Relaxed surfaces of ScTaO4 (P2/c)

Miller indices refer to the conventional cell with roughly a = 4.8 Å, b = 5.7 Å, c = 5.1 Å, beta = 91.6°. A slab's termination, or an adsorbate's site, needn't be the most stable one. Unless it was free, the lattice is the bulk crystal's, which may come from another functional.

A (010) slab (16 O, 4 Sc and 4 Ta atoms), relaxed in r2SCAN:
24
Lattice="4.8066 0 0 -0.1262 5.1091 0 0 0 24.9608" pbc="T T F"
O 1.173 2.838 7.446
O 3.444 4.826 7.446
Sc -0.032 1.277 8.029
Ta 2.309 3.832 8.535
O 1.316 0.279 9.061
O 3.427 2.276 9.061
O 1.275 2.849 10.229
O 3.343 4.814 10.229
Ta 2.372 1.277 10.685
Sc -0.095 3.832 11.439
O 1.126 0.473 11.844
O 3.617 2.082 11.844
O 1.063 3.027 13.117
O 3.554 4.636 13.117
Sc -0.032 1.277 13.521
Ta 2.309 3.832 14.276
O 1.338 0.295 14.731
O 3.406 2.26 14.731
O 1.253 2.833 15.9
O 3.364 4.83 15.9
Ta 2.372 1.277 16.425
Sc -0.095 3.832 16.932
O 1.236 0.283 17.515
O 3.508 2.271 17.515

A (11-1) slab (32 O, 8 Sc and 8 Ta atoms), relaxed in r2SCAN:
48
Lattice="6.9288 0 0 -3.2468 6.7033 0 0 0 26.2659" pbc="T T F"
O 4.8 3.39 7.551
O 0.537 3.283 7.692
O 2.891 1.264 7.811
O 5.83 0.802 8.373
Sc 0.961 1.383 8.388
O -2.107 5.891 8.437
Ta -0.682 4.434 8.521
Ta 4.311 1.98 8.692
Sc 2.862 5.456 8.928
O 0.765 5.494 9.3
O 2.991 3.469 9.576
O -1.153 3.32 9.925
O 1.15 1.496 10.431
O 3.911 1.355 10.607
O 3 6.088 10.86
Sc 0.931 6.162 11.342
Ta 2.583 2.79 11.363
O -1.097 5.664 11.539
O 1.152 4.006 11.689
Ta 0.756 0.184 11.866
Sc -0.859 3.516 11.937
O 3.996 3.587 12.339
O -0.685 1.583 12.62
O 2.087 1.467 12.798
O 1.16 6.317 13.467
O -2.997 6.202 13.646
O -0.749 4.198 13.927
Sc 4.106 4.269 14.329
Ta 5.738 0.898 14.4
O 2.094 3.779 14.577
O 4.344 2.121 14.727
Sc 2.316 1.623 14.924
Ta 0.663 4.995 14.902
O 0.247 1.697 15.406
O -0.664 6.43 15.658
O 2.096 6.289 15.835
O 4.4 4.465 16.341
O 0.256 4.316 16.69
O 2.482 2.29 16.965
Sc 0.385 2.329 17.338
Ta -1.065 5.805 17.574
Ta 3.929 3.351 17.745
O 5.354 1.894 17.829
O 0.664 0.28 17.893
Sc 2.286 6.402 17.878
O 0.356 6.521 18.455
O 2.71 4.501 18.573
O -1.553 4.395 18.715

A (110) slab (24 O, 6 Sc and 6 Ta atoms), relaxed in r2SCAN:
36
Lattice="5.1106 0 0 0.1187 7.4473 0 0 0 25.1" pbc="T T F"
O 1.147 1.531 7.05
O 1.711 5.531 7.121
Sc 1.486 3.521 7.678
Ta 1.245 7.243 7.802
O 4.632 6.871 8.242
O 3.239 2.978 8.316
O 1.995 0.082 9.442
O 0.511 3.841 9.447
Ta 3.911 2.97 10.046
Sc 3.91 6.718 10.105
O 4.644 1.243 10.304
O 3.014 4.863 10.322
O 2.269 2.553 11.084
O 0.556 6.174 11.145
Ta 1.365 4.482 11.338
Sc 1.245 0.77 11.381
O 4.841 3.521 11.882
O 3.098 7.244 12.039
O 2.132 4.55 13.061
O 0.27 0.826 13.218
Sc 3.865 3.577 13.719
Ta 3.864 7.312 13.762
O 2.842 1.794 14.016
O 4.673 5.621 13.955
O 0.466 3.104 14.796
O 2.216 6.931 14.778
Sc 1.319 5.076 14.995
Ta 1.2 1.377 15.054
O 4.6 0.506 15.653
O 3.116 4.265 15.658
O 1.872 1.369 16.784
O 0.597 4.923 16.858
Ta 3.984 4.551 17.298
Sc 3.625 0.826 17.422
O 3.964 2.815 18.05
O 3.518 6.263 17.979
